Relaxed structures from a DFT study of randomly placed Si atoms on Co sites in CoSi2 (Fm-3m); 12.1 per 100 lattice sites, or 36% of the Co sites

They can include metastable forms, forms that only their symmetry keeps from distorting, and reference structures, such as a clean host or a free molecule. Many lattices were held, and may come from another functional. Learned potentials proposed many of the starting structures, and made any amorphous part.

A periodic cell (44 Co and 163 Si atoms), relaxed in PBEsol with the lattice free:
207
Lattice="5.1461 -8.3284 8.3257 -11.175 -8.4496 -2.302 8.2173 -7.7438 -10.827" pbc="T T T"
Si -1.545 -15.069 -11.945
Si -2.82 -13.471 -10.738
Co 5.304 -10.603 -10.608
Co -0.246 -16.174 -10.494
Co 2.583 -13.382 -10.492
Si 6.89 -9.272 -9.477
Si 3.897 -9.28 -9.389
Si -1.389 -12.087 -9.284
Si 4.043 -12.04 -9.342
Si -1.582 -17.552 -9.162
Si 1.167 -17.428 -9.176
Si 1.154 -14.796 -9.174
Si 3.804 -14.832 -9.201
Si 1.123 -12.192 -9.204
Si -4.128 -14.924 -9.146
Si -1.566 -14.997 -9.043
Co 8.132 -10.569 -8.055
Co -0.133 -18.854 -7.869
Si 5.452 -13.5 -7.85
Si -2.874 -10.765 -7.895
Si 2.574 -10.703 -7.877
Si 5.361 -8.016 -7.894
Co 2.486 -16.095 -7.776
Co -0.288 -13.512 -7.812
Co -3.031 -16.333 -7.685
Si -5.866 -13.772 -7.646
Si 9.599 -11.725 -6.785
Si 6.804 -11.853 -6.653
Si 3.793 -6.705 -6.58
Si -1.506 -17.587 -6.505
Si 1.15 -17.508 -6.455
Si -1.573 -14.97 -6.484
Si 0.999 -14.933 -6.477
Si -4.371 -12.117 -6.503
Si 1.074 -12.144 -6.528
Si -1.442 -9.399 -6.476
Si 6.825 -9.381 -6.537
Si 1.083 -9.332 -6.464
Si 1.066 -20.147 -6.423
Si 3.71 -17.549 -6.415
Si 3.845 -14.937 -6.402
Si -1.513 -12.164 -6.436
Si 3.943 -12.165 -6.383
Si 3.963 -9.405 -6.356
Si -4.523 -15.285 -6.273
Si -4.379 -9.546 -6.314
Si 6.414 -15.043 -6.174
Si -7.115 -12.254 -6.242
Si 7.959 -13.4 -5.195
Co 5.351 -10.787 -5.188
Co 2.527 -8.034 -5.204
Si -3.072 -13.64 -5.136
Co -5.724 -10.957 -5.062
Co -0.203 -10.798 -5.137
Co -2.957 -8.312 -5.068
Co 2.397 -18.936 -5.038
Co -0.293 -16.276 -5.035
Co 5.011 -16.304 -4.955
Si 2.391 -13.543 -4.964
Si 9.675 -11.731 -4.308
Si 1.505 -3.866 -4.128
Si 12.226 -14.769 -4.006
Si 6.763 -9.344 -4.02
Si 1.283 -9.461 -3.93
Si 4.026 -6.939 -3.881
Si 1.002 -20.297 -3.791
Si -1.503 -17.799 -3.784
Si -1.553 -12.211 -3.773
Si 3.943 -12.038 -3.752
Si -1.76 -9.72 -3.762
Si 3.97 -9.459 -3.821
Si -1.674 -6.903 -3.827
Si 1.144 -6.832 -3.803
Si 3.745 -20.146 -3.656
Si 1.033 -17.713 -3.663
Si -4.45 -15.134 -3.674
Si 9.017 -14.929 -3.697
Si 6.395 -12.302 -3.712
Si 1.085 -11.981 -3.698
Si -9.675 -9.71 -3.679
Si -7.077 -9.655 -3.667
Si -4.354 -9.63 -3.696
Si -4.328 -6.945 -3.73
Si 9.019 -17.708 -3.613
Si 3.709 -17.632 -3.622
Si 6.363 -17.648 -3.61
Si -1.717 -15.123 -3.604
Si 1.043 -15.13 -3.601
Si 6.297 -14.968 -3.595
Si -6.982 -12.315 -3.645
Si -4.462 -12.329 -3.625
Si 6.502 -20.274 -3.506
Si 3.688 -15.068 -3.537
Si 10.655 -13.367 -2.764
Si 8.103 -10.836 -2.662
Si 2.738 -5.392 -2.584
Co 2.575 -10.696 -2.517
Co 5.393 -8.165 -2.531
Co -2.902 -5.536 -2.497
Co 7.761 -16.202 -2.354
Co -8.469 -11.114 -2.375
Co -3.025 -11.094 -2.385
Si -0.282 -8.365 -2.383
Co -5.703 -8.27 -2.392
Co -0.394 -19.229 -2.332
Si -3.146 -16.693 -2.262
Co -5.711 -13.819 -2.333
Co 4.999 -13.574 -2.331
Co 5.082 -18.996 -2.206
Co 2.313 -16.385 -2.212
Si -0.195 -13.58 -2.195
Si 11.868 -15.011 -1.175
Si 6.473 -9.646 -1.167
Si 3.961 -9.43 -1.159
Si 1.298 -6.805 -1.162
Si 1.258 -4.072 -1.213
Si 9.238 -12.263 -1.081
Si -6.913 -12.248 -1.113
Si 3.809 -12.086 -1.102
Si 1.333 -12.014 -1.145
Si -7.07 -9.673 -1.063
Si -4.377 -9.629 -1.054
Si -4.307 -6.931 -1.096
Si -1.674 -6.864 -1.089
Si 4.068 -6.863 -1.139
Si -4.297 -4.296 -1.097
Si -1.623 -4.203 -1.146
Si 0.935 -17.778 -1.045
Si 3.761 -17.614 -0.957
Si 6.366 -17.509 -1.003
Si 3.758 -14.999 -0.983
Si 9.113 -14.886 -1.041
Si -4.376 -12.412 -1.018
Si 6.448 -12.278 -1.042
Si -1.818 -9.727 -1.04
Si 1.354 -9.47 -1.036
Si 0.737 -20.599 -0.854
Si -1.579 -17.879 -0.904
Si 6.364 -14.925 -0.937
Si -1.859 -12.411 -0.899
Si -9.832 -9.876 -0.934
Si -6.991 -7.079 -0.908
Si -1.695 -15.181 -0.831
Si 0.968 -15.226 -0.776
Si -4.546 -15.143 -0.817
Co -0.072 -0.149 -0.055
Co -0.114 -5.48 0.057
Co 2.617 -8.1 0.228
Co 7.839 -13.552 0.335
Co -5.658 -10.959 0.271
Co 5.156 -10.868 0.283
Co -2.954 -8.265 0.274
Co -3.09 -13.858 0.39
Si 2.33 -13.628 0.447
Si -0.237 -10.954 0.396
Co -0.394 -16.558 0.504
Co 5.006 -16.305 0.457
Si 9.355 -12.086 1.343
Si 4.131 -6.775 1.336
Si 1.267 -3.982 1.266
Si -1.433 -6.914 1.368
Si -1.423 -4.153 1.435
Si 6.4 -9.417 1.486
Si 1.177 -6.802 1.453
Si 6.451 -14.993 1.65
Si -6.936 -12.279 1.618
Si -4.353 -12.307 1.578
Si 6.443 -12.244 1.599
Si 3.774 -12.054 1.634
Si 1.345 -9.484 1.606
Si 3.836 -9.494 1.594
Si -4.391 -15.242 1.743
Si -4.383 -9.652 1.659
Si -1.828 -15.221 1.845
Si -1.777 -12.551 1.797
Si -1.87 -9.683 1.753
Si -1.769 -17.791 1.949
Si 0.887 -15.272 1.933
Si 3.474 -15.269 1.887
Si 0.926 -12.422 1.98
Si 2.871 -5.225 2.55
Si 8.01 -10.669 2.758
Co 5.216 -8.101 2.889
Co -3.076 -11.098 3.045
Si -5.725 -13.852 3.13
Co -0.434 -13.859 3.142
Si 4.918 -13.701 3.061
Co 2.371 -10.962 3.067
Si -0.31 -8.345 3.062
Co -3.241 -16.614 3.249
Si 1.371 -6.574 3.943
Si 3.804 -9.503 4.107
Si 6.495 -9.426 4.3
Si 3.832 -6.909 4.251
Si -1.736 -15.306 4.437
Si -1.773 -12.501 4.412
Si -4.391 -12.341 4.411
Si 0.903 -12.538 4.509
Si 3.453 -12.433 4.483
Si 0.838 -9.979 4.487
Si -1.872 -9.915 4.582
Si -4.67 -15.542 4.669
Si 5.008 -10.977 5.67
Si 2.222 -8.404 5.661
Si -3.197 -13.993 5.893
Co -0.488 -11.253 5.851
Si 3.504 -9.817 7.196

A periodic cell (44 Co and 163 Si atoms), relaxed in PBEsol with the lattice free:
207
Lattice="8.1244 7.9698 -5.4077 -11.1978 8.6102 -2.3219 -0.5456 8.6477 13.7024" pbc="T T T"
Si -1.787 15.095 -6.502
Si -4.432 15.21 -6.437
Si -0.156 10.898 -5.186
Co -3.084 13.801 -5.148
Si 6.721 9.317 -4.071
Si 1.479 9.442 -3.966
Si 4 9.394 -4.001
Si 3.884 12.014 -4.005
Si -4.437 15.151 -3.873
Si -4.224 9.788 -3.847
Si -4.411 12.53 -3.757
Si -1.724 12.462 -3.822
Si 1.178 14.93 -3.843
Si -1.719 9.798 -3.68
Si 1.21 12.363 -3.719
Si -6.985 12.516 -3.725
Si -1.777 15.06 -3.739
Si -7.173 10.054 -3.644
Si 2.844 5.184 -2.83
Co 5.378 7.984 -2.746
Co -0.302 13.748 -2.554
Si -0.146 8.367 -2.466
Co 2.559 10.873 -2.521
Si -5.638 8.437 -2.408
Co -3.032 11.196 -2.445
Co -5.794 14.001 -2.413
Co -8.602 11.426 -2.34
Si -3.115 16.662 -2.325
Si 1.425 6.603 -1.453
Si 4.01 9.397 -1.479
Si 6.63 9.382 -1.44
Si 4.081 6.782 -1.327
Si -1.482 4.081 -1.231
Si -7.149 9.991 -1.17
Si 0.999 12.461 -1.159
Si -4.37 12.583 -1.179
Si 0.914 15.197 -1.155
Si 1.07 4.185 -1.072
Si -4.144 4.28 -1.101
Si -4.131 6.897 -1.101
Si -1.71 9.913 -1.057
Si 3.493 12.441 -1.089
Si -1.718 12.549 -1.092
Si -7.038 12.605 -1.119
Si -1.621 15.115 -1.12
Si -6.988 7 -0.954
Si -1.598 7.028 -1.02
Si -4.278 9.905 -1.048
Si 1.089 9.897 -1.037
Si -10.02 10.094 -0.978
Si -7.056 15.341 -1.027
Si -4.55 15.296 -0.943
Si -4.563 18.161 -0.82
Si -1.961 18.275 -0.839
Co -0.002 0.027 0.021
Co -2.826 2.707 0.003
Si 5.133 10.982 0.102
Co -5.725 11.161 0.146
Co -0.486 16.681 0.136
Co -5.524 5.603 0.216
Si 2.432 8.218 0.175
Co -2.977 8.447 0.188
Co -0.322 11.186 0.246
Co 2.252 13.893 0.221
Co -3.106 13.958 0.222
Si -8.529 8.561 0.294
Si -0.305 5.687 0.515
Co -5.891 16.723 0.452
Co -3.373 19.663 0.539
Si 1.321 4.01 1.445
Si -7.015 12.515 1.381
Si -4.364 12.494 1.415
Si -1.684 3.986 1.487
Si -4.403 7.161 1.53
Si -4.364 9.796 1.498
Si -1.739 12.594 1.504
Si 3.671 12.666 1.492
Si 0.839 15.291 1.512
Si 3.915 9.478 1.596
Si -6.977 9.88 1.559
Si -1.756 9.923 1.592
Si 0.836 9.851 1.638
Si -9.937 10.116 1.602
Si 0.831 12.695 1.572
Si -4.362 15.377 1.578
Si -1.808 15.369 1.563
Si 0.732 17.911 1.646
Si -1.87 18.01 1.583
Si -1.759 7.334 1.72
Si 6.318 12.451 1.743
Si 3.453 15.307 1.659
Si 0.901 7.287 1.808
Si -4.526 18.083 1.759
Si -10.154 12.91 1.927
Si -7.402 15.665 1.873
Si -2.143 21.079 1.904
Co -0.147 2.849 2.764
Si 2.563 5.59 2.751
Co -5.765 8.465 2.828
Co -3.125 11.241 2.848
Si 2.473 11.121 2.897
Co -0.523 14.002 2.903
Si -3.008 5.682 2.999
Si -8.483 11.451 3.03
Co 4.915 13.884 2.965
Si -5.957 14.002 2.962
Co 2.092 16.628 2.975
Co -3.121 16.755 2.983
Co -0.472 8.611 3.094
Si -0.625 19.515 3.144
Si -6.114 19.687 3.184
Co -3.474 22.508 3.211
Si -1.439 4.156 4.066
Si 3.92 9.497 4.099
Si -4.528 9.908 4.124
Si -4.426 12.535 4.124
Si -1.885 12.695 4.142
Si 0.987 7.197 4.25
Si -7.125 9.761 4.169
Si 6.468 12.551 4.174
Si 0.865 12.704 4.184
Si -1.79 15.4 4.234
Si -1.917 9.938 4.265
Si 3.486 15.283 4.274
Si -4.538 15.6 4.272
Si 0.75 17.855 4.346
Si -4.443 18.197 4.299
Si -4.565 7.316 4.396
Si -1.952 7.439 4.442
Si 0.945 9.852 4.373
Si 3.535 12.75 4.367
Si 6.176 15.195 4.379
Si 0.734 15.326 4.355
Si 3.407 17.908 4.397
Si -7.425 15.627 4.501
Si -2.005 18.124 4.549
Si -10.115 12.95 4.628
Si -7.511 13.007 4.605
Si -7.614 18.47 4.628
Si -2.155 21.143 4.565
Si -4.762 21.184 4.636
Co 2.445 8.399 5.552
Co 2.081 13.988 5.633
Co 4.853 16.575 5.642
Si -0.533 5.866 5.655
Co -3.347 8.788 5.719
Si -0.605 11.34 5.745
Si -6.005 11.475 5.658
Si -3.377 14.092 5.763
Co -0.653 16.709 5.778
Si -5.964 17.041 5.819
Si 1.929 19.452 5.805
Co -3.407 19.649 5.807
Co -8.721 14.327 5.935
Co -0.844 22.477 5.952
Si 1.071 9.807 6.846
Si 3.493 12.664 6.891
Si 6.285 15.237 6.92
Si 1.142 7.118 6.986
Si -2.116 7.337 7.002
Si 0.757 15.304 7.007
Si 3.487 15.261 6.984
Si 3.504 17.861 7.027
Si -4.691 10.022 7.129
Si 0.806 12.762 7.061
Si -2.073 18.145 7.058
Si -2.199 10.142 7.151
Si -10.187 15.639 7.206
Si 0.704 17.89 7.17
Si -7.532 18.493 7.201
Si -4.861 21.054 7.202
Si -2.265 21.124 7.215
Si 0.571 21.09 7.173
Si -2.055 12.735 7.281
Si -7.364 13.048 7.282
Si -1.966 15.56 7.274
Si -7.443 15.653 7.347
Si -4.702 18.469 7.344
Si -4.837 12.914 7.374
Si -4.684 15.61 7.373
Si -0.518 8.59 8.243
Co 2.222 11.244 8.191
Co 4.975 13.837 8.189
Co 2.14 16.609 8.401
Co -0.627 14.031 8.494
Co -3.52 11.481 8.563
Co -3.365 16.986 8.618
Co -6.238 19.726 8.631
Co -6.088 14.347 8.729
Si -8.934 17.12 8.696
Si 3.774 12.426 9.473
Si 0.837 12.583 9.508
Si 3.661 15.267 9.502
Si 0.974 9.964 9.591
Si -2.14 9.981 9.665
Si 0.71 15.422 9.696
Si -2.113 12.853 9.84
Si -1.988 15.471 9.803
Si -4.674 12.951 9.926
Si -7.608 13.146 10.03
Si -7.518 15.625 9.976
Si -4.608 15.597 9.997
Si -10.445 15.839 10.115
Si -0.598 11.279 10.964
Co -3.262 14.215 11.287
Si -2.04 9.915 12.487
Si 0.804 9.966 12.455

A periodic cell (44 Co and 163 Si atoms), relaxed in PBEsol with the lattice free:
207
Lattice="10.7021 -2.6075 7.9738 3.0958 13.7248 -0.3373 -5.8453 2.3394 13.8668" pbc="T T T"
Si 3.028 13.607 -0.226
Si 1.499 4.141 1.148
Si 1.562 1.506 1.242
Si 1.417 6.774 1.213
Si 4.193 9.647 1.322
Si 4.199 12.247 1.405
Si 1.48 9.486 1.462
Co 2.904 5.515 2.439
Co 2.681 -0.016 2.607
Co 0.15 2.787 2.55
Co 2.903 10.858 2.782
Si 6.816 6.753 3.615
Si 4.207 6.985 3.605
Si 7.088 9.773 3.643
Si 4.101 4.005 3.735
Si 7.145 12.389 3.651
Si 4.123 1.417 3.817
Si 1.557 4.128 3.771
Si 4.55 12.352 3.817
Si -1.079 1.437 3.897
Si 1.52 1.446 3.903
Si 1.483 6.654 3.896
Si 4.534 9.675 3.881
Si 1.395 9.494 3.994
Si 1.389 11.981 4.16
Si 8.25 8.098 4.979
Co 8.041 2.951 5.137
Co 5.428 0.097 5.201
Co 2.79 2.811 5.237
Si 5.346 5.586 5.233
Si 2.971 8.238 5.239
Co 5.92 10.986 5.199
Si 2.933 13.626 5.272
Si -0.155 5.247 5.443
Co -0.018 10.623 5.476
Si 7.237 12.526 6.298
Si 6.752 1.577 6.454
Si 9.396 1.7 6.508
Si 9.473 4.281 6.499
Si 4.38 9.739 6.499
Si 4.596 12.33 6.489
Si 6.734 -1.027 6.625
Si 1.567 1.403 6.607
Si 4.134 1.421 6.576
Si 6.807 4.157 6.635
Si 1.427 6.791 6.612
Si 9.622 6.787 6.624
Si 1.449 3.973 6.71
Si 3.989 4.119 6.686
Si 6.747 6.961 6.712
Si 1.168 12.107 6.728
Si 6.861 9.534 6.783
Si 4.005 6.801 6.891
Si 1.236 9.315 6.894
Si 9.303 9.272 6.897
Si -1.669 3.906 6.961
Si -1.843 0.898 7.14
Si -1.613 6.38 7.074
Co 8.228 0.241 7.738
Co 10.838 2.915 7.779
Co 5.418 2.847 7.912
Co 8.114 5.587 7.881
Co 10.96 8.14 7.997
Co 5.33 8.231 8.01
Si 2.853 11.001 7.962
Co 2.78 0.024 8.092
Si -0.184 2.461 8.137
Co 2.604 5.457 8.057
Si 8.499 11.246 8.062
Co -0.128 13.376 8.16
Si -0.244 7.897 8.292
Si 6.897 1.595 9.079
Si 9.545 1.603 9.146
Si 4.42 12.396 9.105
Si 9.474 -1.009 9.215
Si 4.176 1.468 9.213
Si 9.443 4.195 9.187
Si 7.029 -0.956 9.255
Si 4.115 4.183 9.287
Si 6.769 4.241 9.256
Si 6.714 6.835 9.32
Si 9.483 6.819 9.281
Si 12.312 9.464 9.295
Si 1.405 1.222 9.403
Si 1.232 4.13 9.366
Si 4.001 6.831 9.414
Si 9.572 9.411 9.409
Si 6.685 9.507 9.376
Si 6.836 12.289 9.364
Si 4.01 9.427 9.451
Si 1.323 9.521 9.507
Si -1.489 12.022 9.539
Si 1.102 12.04 9.51
Si 1.279 6.593 9.612
Si -1.921 1.193 9.652
Si -1.551 9.368 9.69
Si -1.688 3.774 9.773
Si -1.648 6.466 9.754
Si 2.809 13.606 10.45
Co 8.075 2.827 10.558
Co 10.86 5.453 10.625
Co 8.114 8.209 10.615
Co 5.395 10.944 10.647
Si 11.031 11.053 10.601
Co 5.374 5.469 10.693
Si 5.424 -0.014 10.808
Si 2.663 2.743 10.796
Co 2.583 8.098 10.768
Co -0.191 5.168 10.883
Co -0.1 10.695 10.934
Co -2.902 7.984 11.003
Co -3.169 2.411 11.097
Si 9.374 1.4 11.747
Si 9.475 4.12 11.779
Si 6.63 4.045 11.944
Si 9.449 6.793 11.897
Si 6.715 6.883 11.897
Si 4.109 9.396 11.945
Si 6.78 1.584 12.031
Si 3.903 6.703 12.032
Si 6.709 9.475 12.019
Si 6.813 12.126 11.98
Si 1.306 12.195 12.021
Si -1.392 14.789 12.049
Si 9.379 9.379 12.139
Si 9.383 12.029 12.064
Si 3.96 12.052 12.081
Si 1.079 1.346 12.219
Si 4.077 4.18 12.15
Si 1.192 6.612 12.155
Si -1.441 9.242 12.218
Si 1.105 9.161 12.182
Si -1.511 11.949 12.191
Si 3.998 1.351 12.283
Si -1.635 3.845 12.317
Si -1.604 6.467 12.321
Si 1 3.91 12.368
Si -4.226 6.621 12.369
Si -1.781 1.128 12.457
Si -4.415 3.755 12.465
Co 5.384 8.082 13.322
Si 5.541 13.646 13.325
Si 7.926 -0.195 13.374
Si 8.095 5.313 13.396
Co 8.056 10.803 13.388
Co 5.34 2.733 13.469
Co 2.52 5.266 13.475
Si 2.562 10.563 13.519
Co -0.331 2.432 13.646
Co -3.045 5.124 13.642
Co -0.238 7.84 13.568
Si -2.957 10.589 13.675
Si -0.203 13.427 13.667
Si 3.98 6.703 14.494
Si 6.718 9.408 14.729
Si 9.375 12.123 14.713
Si 3.7 3.888 14.839
Si 6.608 6.772 14.763
Si 9.298 6.869 14.808
Si 4.161 9.318 14.802
Si 9.263 9.388 14.82
Si 6.686 11.985 14.774
Si 4.047 12.147 14.758
Si 1.42 14.9 14.785
Si 6.419 1.248 14.876
Si 3.877 1.468 14.856
Si 1.057 3.842 14.923
Si 6.546 3.961 14.916
Si 0.98 6.366 14.853
Si -1.648 6.477 14.917
Si 0.998 9.207 14.867
Si -1.734 3.734 15.023
Si -1.547 9.091 14.979
Si 1.218 11.97 14.978
Si 0.881 1.144 15.108
Si 2.578 7.826 16.077
Co 5.367 10.753 16.111
Co 2.651 13.393 16.089
Si 5.046 5.406 16.245
Co 7.908 8.027 16.178
Co -0.173 10.622 16.233
Co 2.375 2.505 16.278
Co -0.374 5.09 16.266
Si 4.858 -0.116 16.409
Co 7.719 2.498 16.352
Si 4.046 9.358 17.398
Si 3.896 11.973 17.361
Si 9.236 12.022 17.531
Si 0.841 1.202 17.616
Si 3.437 4.001 17.6
Si 6.577 4.066 17.595
Si 0.895 6.461 17.564
Si 6.563 6.797 17.615
Si 6.573 9.347 17.557
Si 6.594 12.027 17.559
Si 6.424 1.204 17.671
Si 0.896 3.785 17.672
Si 3.627 6.591 17.841
Si 3.197 0.888 17.932
Si 5.014 2.72 18.838
Co 5.065 7.985 18.924
Co 7.851 10.737 18.953
Si 4.723 12.995 19.306
Si 6.377 9.36 20.193
Si 3.71 1.274 20.316
Si 6.273 6.556 20.264
Si 6.432 11.828 20.435
